Relaxed structures from a DFT study of a Si dangling bond (backed by three O) near the interface of SiO2 on Si0.75Ge0.25(001) strained to Si

They can include metastable forms and reference structures, such as a clean host or a free molecule. Learned potentials proposed many of the starting structures, and made any amorphous part.

A reaction's end (ClGe20H7O69Si113), relaxed in r2SCAN:
210
Lattice="10.8886 0 0 0 10.8886 0 0.5327 0.1803 30.2467" pbc="T T T"
O 2.805 8.184 0.158
O 8.321 2.69 0.251
Si 4.387 4.103 0.644
Si 1.647 7.089 0.597
Si 3.929 9.305 0.631
Si 1.268 1.256 0.702
Si 7.242 1.55 0.771
Si 9.435 3.764 0.833
Si 7.438 7.363 0.771
Si 9.116 9.093 0.77
Si 2.802 5.407 1.853
Si 5.569 8.193 1.949
Si 2.819 0.029 1.967
Si 8.314 5.509 1.967
Si 0.085 8.193 1.965
Si 5.671 2.756 2.054
Si 8.278 10.842 2.114
Si 0.044 2.596 2.172
Si 4.205 1.392 3.326
Si 1.492 4.061 3.319
Si 4.194 6.767 3.263
Si 1.462 9.543 3.34
Si 6.991 4.139 3.396
Si 9.692 6.794 3.375
Si 6.837 9.541 3.417
Si 9.61 1.272 3.522
Si 2.869 2.752 4.709
Ge 5.529 5.439 4.743
Si 2.862 8.165 4.654
Si 8.29 8.178 4.71
Si 8.306 2.75 4.78
Ge 0.132 5.402 4.76
Ge 0.121 10.813 4.84
Ge 5.496 10.903 4.794
Ge 1.515 1.388 6.15
Ge 1.529 6.827 6.128
Ge 6.939 6.832 6.145
Si 4.145 9.493 6.143
Ge 6.925 1.403 6.174
Si 4.185 4.071 6.154
Si 9.655 4.053 6.18
Si 9.604 9.47 6.188
Si 5.544 2.753 7.547
Si 2.865 5.441 7.538
Si 8.298 5.425 7.521
Si 10.999 8.148 7.529
Si 5.539 8.188 7.526
Si 2.839 10.868 7.533
Si 8.288 10.88 7.543
Si 11.011 2.72 7.556
Si 4.182 1.377 8.87
Si 9.634 1.364 8.914
Si 1.51 4.064 8.891
Si 6.944 4.08 8.898
Si 4.201 6.825 8.907
Si 9.647 6.787 8.88
Si 1.471 9.51 8.886
Si 6.912 9.53 8.892
Si 8.293 8.16 10.218
Si 2.879 2.736 10.269
Si 8.296 2.743 10.288
Ge 5.57 5.436 10.29
Ge 11.001 5.401 10.268
Si 2.847 8.197 10.271
Ge 5.523 10.908 10.267
Ge 10.991 10.856 10.295
Si 9.592 9.47 11.646
Ge 1.53 1.369 11.678
Ge 6.891 1.413 11.701
Si 4.216 4.065 11.693
Si 9.653 4.061 11.699
Ge 1.511 6.79 11.669
Ge 6.974 6.83 11.695
Si 4.162 9.566 11.677
Si 11.035 2.718 13.043
Si 10.937 8.102 13.006
Si 5.555 8.24 12.991
Si 8.224 10.825 12.989
Si 2.909 5.432 13.064
Si 8.335 5.43 13.092
Si 2.858 10.903 13.131
Si 5.536 2.779 13.16
Si 9.607 1.291 14.254
Si 1.419 9.432 14.313
Si 1.55 4.058 14.4
Si 4.266 6.891 14.363
Si 6.875 9.531 14.428
Si 6.977 4.134 14.5
Si 9.647 6.798 14.495
Si 4.184 1.415 14.558
Si 10.899 10.754 15.586
Si 8.372 2.653 15.706
Si 2.807 8.162 15.697
Ge 11.09 5.41 15.815
Ge 5.773 5.748 15.827
Si 8.271 8.222 15.794
Si 3.023 2.975 15.929
Ge 5.576 10.917 15.913
O 1.077 0.875 16.318
Si 10.082 3.614 16.982
Si 4.21 4.606 17.056
Si 1.819 6.574 17.113
Si 3.957 9.606 17.105
Si 9.418 9.757 17.086
Si 7.3 1.163 17.159
Si 0.82 2.008 17.448
O 2.325 2.631 17.436
Ge 6.943 7.183 17.487
O 3.033 5.605 17.64
O 8.376 10.908 17.65
H 3.026 10.528 17.813
O 5.03 3.968 18.308
H 9.666 3.982 18.347
O 1.116 7.216 18.433
O 10.005 8.971 18.403
O 6.815 2.01 18.47
Si 5.36 8.568 18.611
O 0.341 1.237 18.789
Si 6.332 3.428 19.087
O 7.565 4.489 19.104
O 9.6 6.426 19.181
Si 10.642 7.68 19.158
Si 8.017 6.039 19.362
O 5.975 9.871 19.426
O 4.811 7.545 19.784
Si 10.93 1.271 20.372
O 5.849 3.205 20.595
O 11.053 8.153 20.649
O 9.338 1.244 20.73
O 4.669 0.87 20.879
O 0.687 2.639 20.92
Si 5.646 10.477 20.899
O 7.745 6.328 20.951
O 0.679 10.802 21.002
O 3.268 3.025 21.25
Si 4.734 2.392 21.431
Si 4.609 7.732 21.388
O 7.021 10.996 21.546
O 1.602 5.038 21.645
Si 10.887 9.45 21.599
O 3.085 7.321 21.742
O 4.944 9.28 21.746
Si 8.583 0.289 21.815
Si 1.796 3.421 21.78
O 9.294 9.724 21.763
O 5.58 6.779 22.256
Si 7.061 6.154 22.416
Si 2.365 6.136 22.568
O 7 4.603 22.893
O 5.258 2.55 22.954
O 0.65 9.166 23.032
O 8.763 0.927 23.283
O 1.541 2.914 23.311
O 3.499 5.276 23.345
H 2.299 1.337 23.617
O 7.84 6.99 23.569
Cl 3.094 0.3 23.699
O 1.388 6.752 23.688
Si 6.227 3.511 23.822
H 1.909 3.42 24.052
Si 0.69 8.105 24.238
Si 8.093 1.193 24.723
O 7.237 2.565 24.653
O 10.097 7.713 24.692
O 5.335 4.328 24.902
Si 3.932 5.114 24.886
Si 8.609 7.214 24.977
O 7.171 10.801 25.145
O 2.725 4.216 25.52
O 1.474 8.735 25.482
O 4.068 6.554 25.583
O 9.32 1.415 25.754
O 8.663 5.792 25.773
O 7.922 8.361 25.9
O 5.405 8.838 25.978
Si 6.858 9.559 26.152
O 0.755 2.683 26.372
H 2.907 10.642 26.411
Si 4.544 7.645 26.683
Si 2.029 3.566 26.833
Si 2.172 9.433 26.764
Si 10.158 2.216 26.871
O 9.358 3.589 27.221
Si 8.959 5.166 27.238
O 3.232 8.325 27.346
O 3.12 2.625 27.553
O 5.289 4.157 27.664
O 6.92 10.191 27.65
O 1.624 4.777 27.812
O 5.438 6.833 27.774
O 1.027 9.85 27.838
O 10.18 6.019 27.911
O 5.366 1.453 27.987
O 10.37 1.17 28.097
O 7.614 5.324 28.113
Si 4.56 2.825 28.254
Si 6.029 5.439 28.354
Si 6.145 0.231 28.725
Si 0.573 5.526 28.781
Si 10.991 10.737 28.821
O 9.847 9.763 29.439
O 1.37 6.728 29.511
O 5.092 10.188 29.534
H 7.693 7.325 29.579
O 7.213 0.924 29.714
O 4.386 3.126 29.84
O 10.902 4.451 29.842
H 2.315 2.366 29.94
O 5.751 5.364 29.956
O 0.936 0.31 30.125

A reaction's end (ClGe20H7O69Si113), relaxed in r2SCAN:
210
Lattice="10.8886 0 0 0 10.8886 0 0.5327 0.1803 30.2467" pbc="T T T"
O 2.853 8.215 0.141
O 8.361 2.736 0.252
Si 4.412 4.144 0.632
Si 1.681 7.131 0.587
Si 3.99 9.315 0.648
Si 1.277 1.263 0.676
Si 7.282 1.591 0.755
Si 9.475 3.803 0.843
Si 7.462 7.383 0.776
Si 9.142 9.113 0.755
Si 2.823 5.435 1.846
Si 2.842 0.047 1.946
Si 5.698 2.787 2.037
Si 8.341 5.534 1.977
Si 0.112 8.221 1.96
Si 5.601 8.197 1.977
Si 8.3 10.865 2.099
Si 0.071 2.606 2.166
Si 4.228 1.417 3.308
Si 1.517 4.077 3.311
Si 4.214 6.776 3.276
Si 1.49 9.567 3.336
Si 7.014 4.157 3.396
Si 9.722 6.821 3.376
Si 6.869 9.564 3.42
Si 9.631 1.288 3.517
Si 2.894 2.769 4.704
Si 2.881 8.182 4.656
Si 8.317 8.199 4.714
Ge 5.514 0.036 4.785
Si 8.326 2.763 4.779
Ge 0.155 5.415 4.756
Ge 5.549 5.447 4.75
Ge 0.142 10.829 4.837
Ge 1.536 1.405 6.147
Ge 1.548 6.839 6.13
Ge 6.96 6.848 6.144
Si 4.166 9.51 6.14
Ge 6.942 1.417 6.175
Si 4.205 4.081 6.16
Si 9.675 4.067 6.178
Si 9.629 9.486 6.193
Si 8.316 5.436 7.523
Si 2.882 5.452 7.541
Si 5.556 8.201 7.526
Si 11.017 8.158 7.534
Si 2.856 10.881 7.533
Si 8.305 10.893 7.545
Si 0.14 2.732 7.556
Si 5.561 2.761 7.554
Si 4.197 1.384 8.875
Si 9.65 1.376 8.917
Si 1.525 4.074 8.895
Si 6.961 4.089 8.903
Si 4.217 6.837 8.91
Si 9.663 6.795 8.885
Si 1.49 9.519 8.89
Si 6.928 9.54 8.895
Si 8.304 8.165 10.222
Si 2.892 2.743 10.273
Si 8.311 2.75 10.296
Ge 5.583 5.444 10.294
Ge 11.013 5.406 10.275
Si 2.861 8.204 10.279
Ge 5.535 10.912 10.273
Ge 11.005 10.863 10.298
Si 9.605 9.475 11.649
Ge 1.543 1.375 11.683
Ge 6.9 1.418 11.706
Si 4.228 4.073 11.697
Si 9.666 4.066 11.711
Ge 1.523 6.794 11.678
Ge 6.986 6.835 11.702
Si 4.176 9.569 11.689
Si 10.943 8.103 13.012
Si 5.564 8.236 13.005
Si 8.231 10.824 12.99
Si 11.048 2.719 13.056
Si 2.918 5.433 13.076
Si 8.343 5.433 13.103
Si 2.866 10.906 13.139
Si 5.545 2.786 13.164
Si 9.613 1.287 14.255
Si 1.425 9.431 14.319
Si 1.563 4.058 14.419
Si 4.274 6.886 14.381
Si 6.89 9.527 14.435
Si 6.984 4.135 14.51
Si 9.655 6.8 14.509
Si 4.191 1.425 14.564
Si 10.902 10.749 15.591
Si 8.384 2.651 15.706
Si 2.808 8.159 15.707
Ge 11.096 5.409 15.831
Si 8.279 8.218 15.816
Ge 5.774 5.736 15.852
Ge 5.589 10.924 15.903
Si 3.031 2.972 15.958
O 1.078 0.895 16.291
Si 10.083 3.612 16.997
Si 4.211 4.603 17.097
Si 1.817 6.579 17.137
Si 3.963 9.623 17.087
Si 9.425 9.757 17.109
Si 7.306 1.165 17.156
Si 0.817 1.995 17.454
O 2.323 2.617 17.458
Ge 6.942 7.175 17.51
O 3.03 5.608 17.661
O 8.375 10.907 17.658
H 3.035 10.547 17.798
O 5.019 3.987 18.369
H 9.641 3.982 18.354
O 9.996 8.972 18.435
O 6.808 2.018 18.455
O 1.106 7.22 18.454
Si 5.336 8.568 18.6
O 11.217 1.171 18.761
Si 6.319 3.407 19.126
O 7.544 4.478 19.182
O 9.592 6.422 19.206
Si 10.634 7.678 19.188
Si 8.011 6.032 19.402
O 5.945 9.843 19.46
O 4.713 7.54 19.728
Si 10.923 1.214 20.348
O 5.839 3.091 20.621
O 9.33 1.151 20.699
O 11.038 8.14 20.685
O 0.657 2.595 20.873
O 4.652 0.767 21.029
O 7.754 6.343 20.992
Si 5.647 10.388 20.963
O 0.712 10.773 20.998
O 3.247 2.937 21.233
Si 4.532 7.657 21.338
Si 4.707 2.323 21.474
O 1.6 4.955 21.562
Si 10.945 9.438 21.648
O 7.045 10.869 21.587
O 3.004 7.279 21.702
Si 8.598 0.256 21.849
Si 1.771 3.339 21.766
O 4.941 9.168 21.776
O 9.369 9.723 21.916
O 5.471 6.614 22.126
Si 6.971 6.095 22.398
Si 2.308 6.06 22.506
O 6.973 4.533 22.847
O 5.188 2.519 23.011
O 0.801 9.141 23.047
O 8.732 1.022 23.258
O 1.488 2.852 23.277
O 3.454 5.251 23.315
O 1.284 6.632 23.607
O 7.563 6.955 23.637
Si 6.184 3.502 23.831
H 1.95 3.257 24.019
Si 0.594 7.981 24.151
O 9.925 7.694 24.328
Si 8.094 1.237 24.719
O 7.186 2.577 24.695
O 5.321 4.389 24.879
Si 3.903 5.15 24.854
Si 8.523 7.208 24.913
O 7.212 10.81 25.122
O 2.727 4.253 25.528
O 4.034 6.617 25.513
Cl 2.757 10.895 25.525
O 1.197 8.398 25.58
O 9.328 1.48 25.736
O 8.717 5.82 25.741
O 7.972 8.379 25.897
O 5.456 8.851 25.95
Si 6.902 9.578 26.138
O 0.748 2.751 26.419
Si 4.526 7.697 26.618
Si 1.997 9.344 26.605
Si 2.04 3.619 26.845
Si 10.147 2.271 26.876
O 9.329 3.633 27.239
Si 8.964 5.219 27.226
O 3.216 8.457 27.221
O 3.147 2.684 27.555
O 6.961 10.225 27.627
O 5.332 4.174 27.652
O 5.349 6.859 27.748
O 0.987 9.911 27.727
O 1.656 4.838 27.823
O 10.191 6.054 27.914
O 5.392 1.473 28.006
O 10.338 1.203 28.09
O 7.602 5.442 28.061
H 3.045 0.512 28.294
Si 4.592 2.855 28.252
Si 6.016 5.493 28.325
Si 6.211 0.26 28.724
Si 0.592 5.579 28.783
H 3.166 10.847 28.766
Si 10.98 10.766 28.782
O 9.873 9.759 29.414
O 1.389 6.794 29.497
H 7.703 7.346 29.588
O 5.243 10.175 29.586
O 7.294 0.983 29.671
O 4.409 3.163 29.835
H 2.328 2.392 29.935
O 10.94 4.509 29.859
O 5.757 5.412 29.931
O 0.934 0.332 30.084

A reaction's end (ClGe20H7O69Si113), relaxed in r2SCAN:
210
Lattice="10.8886 0 0 0 10.8886 0 0.5327 0.1803 30.2467" pbc="T T T"
O 2.812 8.184 0.16
O 8.324 2.691 0.251
Si 4.404 4.102 0.634
Si 1.657 7.086 0.601
Si 3.935 9.305 0.634
Si 1.276 1.252 0.699
Si 7.246 1.55 0.772
Si 9.44 3.762 0.835
Si 7.444 7.362 0.771
Si 9.121 9.094 0.773
Si 2.815 5.404 1.849
Si 2.824 0.028 1.97
Si 8.319 5.508 1.969
Si 0.091 8.191 1.965
Si 5.575 8.191 1.951
Si 5.677 2.757 2.055
Si 8.281 10.842 2.118
Si 0.047 2.589 2.171
Si 4.209 1.393 3.327
Si 1.498 4.057 3.314
Si 4.199 6.765 3.265
Si 1.465 9.543 3.342
Si 6.995 4.139 3.398
Si 9.696 6.795 3.376
Si 6.841 9.54 3.42
Si 9.613 1.271 3.526
Si 2.872 2.752 4.71
Ge 5.532 5.438 4.746
Si 2.865 8.164 4.656
Si 8.293 8.177 4.712
Si 8.308 2.75 4.783
Ge 0.138 5.4 4.757
Ge 0.123 10.811 4.843
Ge 5.499 10.903 4.796
Ge 1.53 6.826 6.13
Ge 6.941 6.832 6.147
Si 4.146 9.493 6.145
Ge 1.516 1.389 6.152
Ge 6.926 1.403 6.177
Si 4.186 4.072 6.156
Si 9.658 4.054 6.181
Si 9.606 9.47 6.191
Si 2.866 5.441 7.54
Si 8.3 5.425 7.523
Si 11 8.147 7.532
Si 5.54 8.188 7.528
Si 2.839 10.868 7.535
Si 8.289 10.88 7.546
Si 11.012 2.72 7.558
Si 5.544 2.753 7.55
Si 4.18 1.378 8.872
Si 9.634 1.366 8.917
Si 1.51 4.065 8.894
Si 6.944 4.08 8.901
Si 4.201 6.826 8.91
Si 9.647 6.788 8.883
Si 1.471 9.51 8.889
Si 6.911 9.531 8.895
Si 8.291 8.161 10.221
Si 2.877 2.737 10.272
Si 8.295 2.744 10.292
Ge 5.569 5.437 10.293
Ge 11 5.401 10.271
Si 2.847 8.198 10.274
Ge 5.521 10.909 10.269
Ge 10.99 10.857 10.298
Si 9.589 9.472 11.649
Ge 1.526 1.371 11.683
Ge 6.887 1.415 11.703
Si 4.214 4.066 11.696
Si 9.65 4.063 11.704
Ge 1.51 6.791 11.672
Ge 6.972 6.832 11.699
Si 4.16 9.568 11.681
Si 10.934 8.103 13.006
Si 5.553 8.242 12.997
Si 8.218 10.826 12.99
Si 11.03 2.719 13.051
Si 2.907 5.433 13.068
Si 8.332 5.432 13.097
Si 2.855 10.905 13.136
Si 5.533 2.781 13.163
Si 9.596 1.293 14.258
Si 1.414 9.433 14.315
Si 1.546 4.06 14.407
Si 4.263 6.893 14.366
Si 6.872 9.535 14.434
Si 6.973 4.135 14.503
Si 9.645 6.803 14.499
Si 4.181 1.419 14.564
Si 10.894 10.757 15.586
Si 8.364 2.655 15.714
Si 2.802 8.163 15.699
Ge 11.086 5.415 15.82
Ge 5.769 5.75 15.83
Si 8.273 8.228 15.8
Si 3.018 2.978 15.937
Ge 5.572 10.922 15.92
O 1.075 0.892 16.293
Si 10.075 3.62 16.985
Si 4.205 4.611 17.062
Si 1.814 6.58 17.12
Si 3.953 9.605 17.105
Si 9.416 9.766 17.097
Si 7.291 1.169 17.174
Si 0.811 2.008 17.439
O 2.318 2.629 17.442
Ge 6.946 7.181 17.489
O 3.029 5.611 17.646
O 8.37 10.914 17.66
H 3.022 10.524 17.818
O 5.025 3.975 18.313
H 9.659 3.985 18.351
O 1.113 7.228 18.44
O 9.997 8.979 18.418
O 6.805 2.013 18.487
Si 5.359 8.566 18.609
O 11.203 1.206 18.757
Si 6.317 3.43 19.106
O 7.554 4.489 19.13
O 9.601 6.434 19.198
Si 10.641 7.689 19.168
Si 8.017 6.04 19.371
O 5.969 9.874 19.419
O 4.812 7.541 19.782
Si 10.933 1.293 20.345
O 5.812 3.211 20.608
O 9.349 1.248 20.733
O 11.06 8.176 20.658
O 0.689 2.684 20.821
O 4.676 0.861 20.901
Si 5.659 10.472 20.899
O 7.744 6.339 20.956
O 0.706 10.837 20.994
O 3.244 3 21.327
Si 4.614 7.726 21.387
Si 4.716 2.384 21.46
O 7.045 10.977 21.531
O 1.627 5.067 21.558
Si 10.92 9.485 21.592
O 3.085 7.347 21.748
O 4.97 9.268 21.745
Si 8.596 0.306 21.829
Si 1.751 3.443 21.77
O 9.339 9.752 21.82
O 5.567 6.751 22.25
Si 7.055 6.146 22.416
Si 2.351 6.139 22.533
O 7.011 4.591 22.887
O 5.277 2.524 22.975
O 0.76 9.229 23.014
O 8.739 0.966 23.287
O 1.32 3.017 23.263
O 3.465 5.28 23.335
H 2.175 10.567 23.38
O 1.346 6.759 23.636
O 7.817 6.992 23.571
Cl 3.201 0.369 23.753
Si 6.231 3.516 23.829
H 1.853 3.273 24.022
Si 0.699 8.122 24.204
O 10.075 7.808 24.602
Si 8.085 1.209 24.738
O 7.23 2.584 24.692
O 5.33 4.357 24.88
Si 3.914 5.121 24.871
Si 8.619 7.242 24.954
O 7.164 10.81 25.15
O 2.74 4.207 25.527
O 1.483 8.737 25.456
O 4.049 6.567 25.563
O 8.74 5.826 25.75
O 9.319 1.415 25.763
O 7.926 8.369 25.896
O 5.407 8.838 25.983
Si 6.859 9.563 26.154
O 0.764 2.675 26.376
H 2.887 10.646 26.411
Si 4.534 7.644 26.672
Si 2.037 3.56 26.831
Si 2.162 9.431 26.758
Si 10.164 2.223 26.871
O 9.371 3.604 27.208
Si 8.982 5.184 27.219
O 3.223 8.326 27.339
O 3.125 2.616 27.557
O 5.303 4.143 27.652
O 6.928 10.186 27.654
O 1.629 4.77 27.812
O 5.418 6.822 27.764
O 1.001 9.839 27.816
O 10.193 6.028 27.922
O 5.371 1.443 27.982
O 10.369 1.178 28.102
O 7.617 5.35 28.061
Si 4.568 2.818 28.249
Si 6.035 5.434 28.333
Si 6.151 0.228 28.728
Si 0.585 5.521 28.785
Si 10.99 10.74 28.815
O 9.848 9.772 29.446
O 1.384 6.722 29.514
O 5.098 10.185 29.537
H 7.699 7.322 29.579
O 7.216 0.925 29.716
O 4.401 3.123 29.834
O 10.911 4.447 29.846
O 5.776 5.353 29.939
H 2.327 2.377 29.953
O 0.963 0.305 30.102

A reaction's end (ClGe20H7O69Si113), relaxed in r2SCAN:
210
Lattice="10.8886 0 0 0 10.8886 0 0.5327 0.1803 30.2467" pbc="T T T"
O 2.824 8.207 0.145
O 8.349 2.712 0.239
Si 4.429 4.129 0.641
Si 1.668 7.11 0.595
Si 3.947 9.33 0.617
Si 1.325 1.332 0.745
Si 7.264 1.57 0.746
Si 9.467 3.776 0.835
Si 7.489 7.401 0.753
Si 9.188 9.131 0.768
Si 2.824 5.42 1.842
Si 5.6 8.213 1.927
Si 2.853 0.051 1.978
Si 8.35 5.536 1.955
Si 0.126 8.213 1.984
Si 5.711 2.782 2.052
Si 8.302 10.866 2.099
Si 0.051 2.615 2.206
Si 4.222 6.784 3.25
Si 4.242 1.416 3.327
Si 1.516 4.082 3.325
Si 7.028 4.162 3.394
Si 9.72 6.812 3.378
Si 1.497 9.567 3.353
Si 6.865 9.557 3.404
Si 9.618 1.283 3.536
Si 2.894 2.768 4.71
Ge 5.551 5.454 4.736
Si 2.894 8.179 4.655
Si 8.311 8.194 4.707
Ge 5.528 0.03 4.791
Si 8.325 2.768 4.79
Ge 0.157 5.42 4.767
Ge 0.139 10.826 4.847
Ge 1.554 6.844 6.132
Ge 6.958 6.846 6.143
Si 4.172 9.508 6.142
Ge 1.535 1.404 6.151
Ge 6.945 1.418 6.182
Si 4.208 4.087 6.154
Si 9.679 4.068 6.186
Si 9.624 9.481 6.192
Si 8.315 5.436 7.523
Si 2.885 5.452 7.541
Si 5.559 8.199 7.529
Si 11.018 8.158 7.534
Si 2.857 10.878 7.532
Si 8.307 10.891 7.548
Si 0.142 2.731 7.561
Si 5.559 2.763 7.552
Si 4.196 1.385 8.874
Si 9.652 1.374 8.919
Si 1.528 4.075 8.896
Si 6.961 4.089 8.902
Si 4.218 6.836 8.911
Si 9.664 6.795 8.884
Si 1.489 9.52 8.889
Si 6.929 9.54 8.896
Si 8.306 8.166 10.222
Si 2.892 2.742 10.274
Si 8.31 2.749 10.294
Ge 5.583 5.442 10.293
Ge 11.014 5.405 10.273
Si 2.86 8.203 10.276
Ge 5.534 10.912 10.271
Ge 11.006 10.863 10.299
Si 9.605 9.475 11.649
Ge 1.542 1.375 11.684
Ge 6.9 1.418 11.704
Si 4.228 4.071 11.697
Si 9.665 4.065 11.707
Ge 1.522 6.795 11.676
Ge 6.986 6.834 11.7
Si 4.174 9.569 11.685
Si 10.943 8.103 13.011
Si 5.563 8.236 13
Si 8.231 10.824 12.989
Si 11.045 2.718 13.053
Si 2.917 5.433 13.071
Si 8.342 5.432 13.1
Si 2.865 10.905 13.137
Si 5.544 2.783 13.164
Si 9.611 1.288 14.255
Si 1.424 9.431 14.317
Si 1.56 4.058 14.413
Si 4.272 6.887 14.374
Si 6.886 9.527 14.43
Si 6.983 4.134 14.507
Si 9.652 6.8 14.504
Si 4.19 1.421 14.563
Si 10.9 10.749 15.59
Si 8.379 2.65 15.707
Si 2.808 8.159 15.703
Ge 11.094 5.41 15.824
Ge 5.771 5.737 15.844
Si 8.274 8.217 15.809
Si 3.028 2.971 15.949
Ge 5.585 10.917 15.904
O 1.077 0.889 16.299
Si 10.081 3.614 16.989
Si 4.209 4.601 17.086
Si 1.817 6.576 17.128
Si 3.96 9.615 17.092
Si 9.422 9.754 17.102
Si 7.301 1.159 17.154
Si 0.815 2.001 17.449
O 2.322 2.621 17.451
Ge 6.936 7.177 17.5
O 3.03 5.606 17.653
O 8.372 10.903 17.655
H 3.031 10.541 17.798
H 9.651 3.982 18.35
O 5.015 3.978 18.356
O 1.108 7.218 18.446
O 9.996 8.968 18.426
O 6.798 2.004 18.456
Si 5.333 8.562 18.611
O 11.208 1.198 18.765
Si 6.314 3.401 19.115
O 7.544 4.467 19.152
O 9.592 6.416 19.186
Si 10.633 7.672 19.176
Si 8.01 6.022 19.369
O 5.933 9.847 19.463
O 4.727 7.534 19.749
Si 10.918 1.231 20.352
O 5.834 3.101 20.613
O 9.326 1.167 20.706
O 11.037 8.135 20.672
O 0.658 2.606 20.89
O 4.642 0.78 21.027
O 7.738 6.334 20.952
Si 5.636 10.399 20.963
O 0.702 10.777 20.978
O 3.247 2.964 21.244
Si 4.544 7.66 21.359
Si 4.704 2.337 21.473
O 1.579 4.965 21.625
Si 10.935 9.44 21.624
O 7.036 10.885 21.581
O 3.019 7.269 21.726
Si 8.592 0.255 21.841
Si 1.769 3.345 21.791
O 4.934 9.181 21.782
O 9.356 9.716 21.881
O 5.495 6.637 22.162
Si 6.996 6.09 22.377
Si 2.313 6.07 22.551
O 6.986 4.529 22.827
O 5.195 2.527 23.008
O 0.792 9.162 23.024
O 8.738 0.989 23.265
O 1.498 2.825 23.294
O 3.455 5.243 23.348
O 7.667 6.935 23.581
O 1.319 6.681 23.663
Si 6.203 3.506 23.821
H 1.977 3.201 24.039
Si 0.628 8.045 24.176
O 9.97 7.747 24.426
Si 8.091 1.223 24.719
O 7.21 2.58 24.678
O 5.357 4.398 24.877
Si 3.92 5.123 24.88
Si 8.544 7.212 24.907
O 7.175 10.821 25.123
O 2.777 4.182 25.552
O 4.016 6.583 25.555
O 1.266 8.558 25.559
Cl 2.969 10.962 25.593
O 9.323 1.441 25.744
O 8.729 5.83 25.748
O 7.885 8.363 25.836
O 5.409 8.847 25.924
Si 6.852 9.575 26.116
O 0.739 2.742 26.398
Si 4.522 7.685 26.63
Si 2.101 9.435 26.619
Si 10.142 2.258 26.866
Si 2.031 3.592 26.858
H 10.13 8.587 26.91
O 9.308 3.612 27.209
Si 8.944 5.195 27.223
O 3.231 8.454 27.251
O 3.085 2.654 27.642
O 5.25 4.191 27.647
H 9.811 8.486 27.566
O 6.911 10.198 27.622
O 1.633 4.845 27.791
O 5.365 6.871 27.759
O 1.159 10.06 27.762
O 5.376 1.479 27.955
O 7.568 5.393 28.039
O 10.152 6.002 27.966
O 10.345 1.223 28.102
Si 4.564 2.844 28.258
Si 5.989 5.481 28.322
Si 6.154 0.257 28.698
Si 0.581 5.542 28.795
Si 11.073 10.837 28.8
O 1.361 6.763 29.518
O 9.995 9.809 29.451
O 5.104 10.223 29.523
H 7.746 7.348 29.562
O 7.231 0.949 29.683
O 4.477 3.12 29.852
O 10.97 4.44 29.86
O 5.753 5.404 29.931
O 1.041 0.435 30.069
H 2.4 2.522 30.081
